Relaxed structures: Pm-3n W(100) on P63/mmc NiSb(10-10)

3 cells of W(100) on 4 of NiSb(10-10), with [010] along [0001]; the film is strained by +3.6% and +1.3% in the plane and −1.2% along its normal. The learned potential PET-MAD placed the film on the substrate, for up to three pairs of terminations. DFT then relaxed up to 6 Å on each side of the interface, with the rest of the substrate held and the rest of the film rigid, and the same atoms of each slab alone.

The interface (Ni32Sb32W60), relaxed in r2SCAN+rVV10:
124
Lattice="0 5.1015 0 -15.6593 0 0 0 0 38.4" pbc="T T F"
Sb -11.743 1.274 7.048
Sb -7.829 1.274 7.048
Sb -3.914 1.274 7.048
Sb 0.001 1.274 7.048
Ni -13.703 0.03 8.208
Ni -9.788 0.03 8.208
Ni -5.874 0.03 8.208
Ni -1.959 0.03 8.208
Ni -13.702 2.518 8.207
Ni -9.787 2.518 8.207
Ni -5.872 2.518 8.207
Ni -1.957 2.518 8.207
Sb -11.745 3.825 9.131
Sb -7.83 3.825 9.131
Sb -3.916 3.825 9.131
Sb -0.001 3.825 9.131
Sb -13.702 1.275 10.407
Sb -9.787 1.275 10.407
Sb -5.872 1.275 10.407
Sb -1.958 1.275 10.407
Ni -11.744 2.559 11.482
Ni -7.829 2.559 11.482
Ni -3.914 2.559 11.482
Ni 0 2.559 11.482
Ni -11.745 5.094 11.481
Ni -7.83 5.094 11.481
Ni -3.915 5.094 11.481
Ni -0.001 5.094 11.481
Sb -13.702 3.826 12.601
Sb -9.787 3.826 12.601
Sb -5.872 3.826 12.601
Sb -1.957 3.826 12.601
Sb -11.745 1.275 13.732
Sb -7.83 1.275 13.732
Sb -3.915 1.275 13.732
Sb 0 1.275 13.732
Ni -13.684 2.555 14.852
Ni -9.793 2.559 14.885
Ni -5.864 2.559 14.886
Ni -1.977 2.555 14.857
Ni -13.684 5.096 14.851
Ni -9.793 5.091 14.883
Ni -5.865 5.092 14.885
Ni -1.976 5.096 14.855
Sb 0 3.827 15.899
Sb -11.751 3.826 16.046
Sb -7.828 3.822 16.013
Sb -3.91 3.826 16.056
Sb -13.67 1.271 17.095
Sb -9.807 1.275 17.119
Sb -5.852 1.277 17.125
Sb -1.991 1.272 17.103
Ni -15.654 0.007 18.101
Ni -15.655 2.533 18.083
Ni -11.748 0.029 18.33
Ni -3.914 0.025 18.345
Ni -7.837 0.068 18.301
Ni -11.747 2.518 18.327
Ni -7.831 2.465 18.335
Ni -3.913 2.525 18.346
Sb -9.712 3.825 19.167
Sb -5.972 3.832 19.192
Sb -13.789 3.819 19.276
Sb -1.854 3.821 19.276
W -10.119 1.276 20.255
W -5.485 1.282 20.264
W -15.64 1.306 20.369
W -7.803 0.004 21.534
W -7.801 2.558 21.532
W -15.633 3.838 21.516
W -13.003 0.023 21.649
W -2.592 0.025 21.655
W -13.001 2.533 21.651
W -2.593 2.532 21.656
W -10.485 3.832 21.662
W -5.102 3.832 21.656
W -10.415 1.283 22.741
W -5.181 1.28 22.744
W -15.627 1.288 22.812
W -7.798 1.282 23.996
W -14.342 3.834 24.031
W -9.1 3.833 24.032
W -6.496 3.833 24.03
W -1.255 3.834 24.033
W -13.028 1.282 24.058
W -2.567 1.282 24.061
W -11.723 3.834 24.077
W -3.875 3.832 24.076
W -15.626 1.283 25.317
W -10.406 1.282 25.291
W -5.189 1.281 25.293
W -13.02 0.008 26.522
W -7.8 0.008 26.522
W -2.58 0.008 26.522
W -13.016 2.556 26.519
W -7.796 2.556 26.519
W -2.577 2.556 26.519
W -15.626 3.832 26.522
W -10.406 3.832 26.522
W -5.187 3.832 26.522
W -15.627 1.28 27.823
W -10.407 1.28 27.823
W -5.187 1.28 27.823
W -13.013 1.282 28.965
W -7.794 1.282 28.965
W -2.574 1.282 28.965
W -14.33 3.831 28.956
W -11.697 3.83 28.954
W -9.11 3.831 28.956
W -6.477 3.83 28.954
W -3.89 3.831 28.956
W -1.258 3.83 28.954
W -15.621 1.276 30.45
W -10.401 1.276 30.45
W -5.181 1.276 30.45
W -13.007 0.008 31.252
W -7.787 0.008 31.252
W -2.567 0.008 31.252
W -13.011 2.548 31.252
W -7.791 2.548 31.252
W -2.571 2.548 31.252
W -15.618 3.836 31.33
W -10.399 3.836 31.33
W -5.179 3.836 31.33

The strained slab of Pm-3n W(100) alone (W60), relaxed in r2SCAN+rVV10:
60
Lattice="0 5.1015 0 -15.6593 0 0 0 0 24" pbc="T T F"
W -15.632 1.304 6.557
W -10.412 1.305 6.557
W -5.193 1.304 6.557
W -15.631 3.855 7.578
W -10.411 3.855 7.578
W -5.191 3.854 7.578
W -13.021 0.029 7.712
W -7.801 0.028 7.712
W -2.581 0.029 7.712
W -13.02 2.577 7.712
W -7.801 2.576 7.712
W -2.581 2.576 7.712
W -15.63 1.303 8.911
W -10.41 1.303 8.911
W -5.191 1.303 8.911
W -14.329 3.854 10.12
W -11.712 3.854 10.12
W -9.109 3.854 10.12
W -6.492 3.854 10.12
W -3.889 3.854 10.12
W -1.272 3.854 10.12
W -13.02 1.303 10.159
W -7.801 1.303 10.159
W -2.581 1.303 10.159
W -15.63 1.303 11.438
W -10.41 1.303 11.438
W -5.19 1.303 11.438
W -13.022 0.03 12.626
W -7.803 0.03 12.626
W -2.583 0.03 12.626
W -13.019 2.578 12.623
W -7.799 2.578 12.623
W -2.579 2.578 12.623
W -15.629 3.854 12.626
W -10.409 3.854 12.626
W -5.189 3.854 12.626
W -15.629 1.302 13.927
W -10.409 1.302 13.927
W -5.19 1.302 13.927
W -13.016 1.304 15.068
W -7.796 1.304 15.068
W -2.576 1.304 15.068
W -14.332 3.852 15.06
W -11.7 3.852 15.058
W -9.112 3.852 15.06
W -6.48 3.852 15.058
W -3.893 3.852 15.06
W -1.26 3.852 15.058
W -15.623 1.298 16.553
W -10.404 1.298 16.553
W -5.184 1.298 16.553
W -13.01 0.03 17.355
W -7.79 0.03 17.355
W -2.57 0.03 17.355
W -13.014 2.569 17.355
W -7.794 2.569 17.355
W -2.574 2.569 17.355
W -15.621 3.857 17.433
W -10.401 3.857 17.433
W -5.181 3.857 17.433

The interface (Ni32Sb32W60), relaxed in r2SCAN+rVV10:
124
Lattice="0 5.1015 0 -15.6593 0 0 0 0 38.4" pbc="T T F"
Sb -11.743 1.274 6.773
Sb -7.829 1.274 6.773
Sb -3.914 1.274 6.773
Sb 0.001 1.274 6.773
Ni -13.703 0.03 7.933
Ni -9.788 0.03 7.933
Ni -5.874 0.03 7.933
Ni -1.959 0.03 7.933
Ni -13.702 2.518 7.932
Ni -9.787 2.518 7.932
Ni -5.872 2.518 7.932
Ni -1.957 2.518 7.932
Sb -11.745 3.825 8.856
Sb -7.83 3.825 8.856
Sb -3.916 3.825 8.856
Sb -0.001 3.825 8.856
Sb -13.702 1.275 10.132
Sb -9.787 1.275 10.132
Sb -5.872 1.275 10.132
Sb -1.958 1.275 10.132
Ni -11.744 2.559 11.207
Ni -7.829 2.559 11.207
Ni -3.914 2.559 11.207
Ni 0 2.559 11.207
Ni -11.745 5.094 11.206
Ni -7.83 5.094 11.206
Ni -3.915 5.094 11.206
Ni -0.001 5.094 11.206
Sb -13.702 3.826 12.326
Sb -9.787 3.826 12.326
Sb -5.872 3.826 12.326
Sb -1.957 3.826 12.326
Sb -11.745 1.275 13.457
Sb -7.83 1.275 13.457
Sb -3.915 1.275 13.457
Sb 0 1.275 13.457
Ni -5.872 0.059 14.485
Ni -9.873 5.087 14.547
Ni -1.871 5.088 14.548
Ni -9.768 2.549 14.63
Ni -1.975 2.549 14.63
Ni -5.872 2.607 14.572
Ni -13.702 2.51 14.651
Ni -13.701 5.056 14.67
Sb -7.832 3.928 15.571
Sb -3.912 3.926 15.57
Sb -15.654 3.773 15.867
Sb -11.748 3.772 15.867
Sb -9.863 1.227 16.823
Sb -1.878 1.23 16.826
Sb -5.871 1.454 16.814
Sb -13.699 1.14 16.974
Ni -7.825 0.115 17.71
Ni -3.917 0.115 17.706
Ni -11.739 2.325 18.197
Ni 0.001 2.326 18.197
Ni -11.607 4.931 18.302
Ni -0.128 4.932 18.302
Sb -5.869 4.008 18.591
Sb -9.385 3.72 18.86
Sb -2.351 3.73 18.862
Ni -7.713 2.01 19.153
Ni -4.01 2.006 19.151
Sb -13.697 3.703 19.161
W -15.016 0.77 20.739
W -12.373 0.769 20.739
W -11.282 3.243 20.667
W -0.45 3.244 20.666
W -7.179 0.312 20.833
W -4.55 0.313 20.832
W -9.785 0.645 20.756
W -1.943 0.648 20.76
W -5.863 2.704 20.845
W -8.528 3.031 21.711
W -3.202 3.031 21.712
W -13.696 3.226 21.877
W -11.092 4.408 23.146
W -0.639 4.408 23.146
W -8.499 0.495 23.161
W -3.231 0.496 23.162
W -13.695 0.621 23.175
W -5.865 1.697 23.22
W -11.092 1.863 23.158
W -0.637 1.863 23.158
W -5.866 4.247 23.204
W -8.496 3.068 24.305
W -3.235 3.069 24.306
W -13.695 3.129 24.384
W -14.997 0.532 25.632
W -12.39 0.534 25.635
W -9.777 0.532 25.632
W -7.17 0.534 25.635
W -4.557 0.532 25.632
W -1.951 0.534 25.635
W -11.086 3.084 25.633
W -5.866 3.084 25.633
W -0.646 3.084 25.633
W -13.693 3.083 26.858
W -8.473 3.083 26.858
W -3.254 3.083 26.858
W -13.692 0.533 28.107
W -8.473 0.533 28.107
W -3.253 0.533 28.107
W -11.083 1.82 28.128
W -5.863 1.82 28.128
W -0.644 1.82 28.128
W -11.083 4.345 28.125
W -5.863 4.345 28.125
W -0.644 4.345 28.125
W -13.692 3.082 29.368
W -8.472 3.082 29.368
W -3.253 3.082 29.368
W -15 0.533 30.508
W -12.373 0.534 30.507
W -9.78 0.533 30.508
W -7.153 0.534 30.507
W -4.56 0.533 30.508
W -1.934 0.534 30.507
W -11.078 3.085 30.738
W -5.859 3.085 30.738
W -0.639 3.085 30.738
W -13.686 3.078 31.712
W -8.467 3.078 31.712
W -3.247 3.078 31.712

The strained slab of Pm-3n W(100) alone (W60), relaxed in r2SCAN+rVV10:
60
Lattice="0 5.1015 0 -15.6593 0 0 0 0 24" pbc="T T F"
W -11.088 3.117 6.499
W -5.869 3.117 6.499
W -0.649 3.117 6.499
W -15.019 0.566 6.616
W -12.375 0.566 6.618
W -9.8 0.566 6.616
W -7.155 0.566 6.618
W -4.58 0.566 6.616
W -1.935 0.566 6.618
W -13.7 3.116 7.43
W -8.48 3.116 7.43
W -3.26 3.116 7.43
W -13.698 0.566 8.922
W -8.479 0.566 8.922
W -3.259 0.566 8.922
W -11.089 1.859 8.928
W -5.869 1.859 8.928
W -0.649 1.859 8.928
W -11.089 4.374 8.928
W -5.869 4.374 8.928
W -0.649 4.374 8.928
W -13.698 3.116 10.065
W -8.479 3.116 10.065
W -3.259 3.116 10.065
W -15 0.565 11.372
W -12.394 0.567 11.374
W -9.78 0.565 11.372
W -7.174 0.567 11.374
W -4.561 0.565 11.372
W -1.954 0.567 11.374
W -11.089 3.116 11.373
W -5.869 3.116 11.373
W -0.65 3.116 11.373
W -13.697 3.115 12.598
W -8.477 3.115 12.598
W -3.257 3.115 12.598
W -13.696 0.566 13.847
W -8.476 0.566 13.847
W -3.256 0.566 13.847
W -11.087 1.853 13.868
W -5.867 1.853 13.868
W -0.647 1.853 13.868
W -11.087 4.378 13.865
W -5.867 4.378 13.865
W -0.647 4.378 13.865
W -13.696 3.115 15.107
W -8.476 3.115 15.107
W -3.256 3.115 15.107
W -15.004 0.566 16.248
W -12.377 0.567 16.247
W -9.784 0.566 16.248
W -7.157 0.567 16.247
W -4.564 0.566 16.248
W -1.937 0.567 16.247
W -11.082 3.118 16.478
W -5.862 3.118 16.478
W -0.642 3.118 16.478
W -13.69 3.111 17.452
W -8.47 3.111 17.452
W -3.25 3.111 17.452
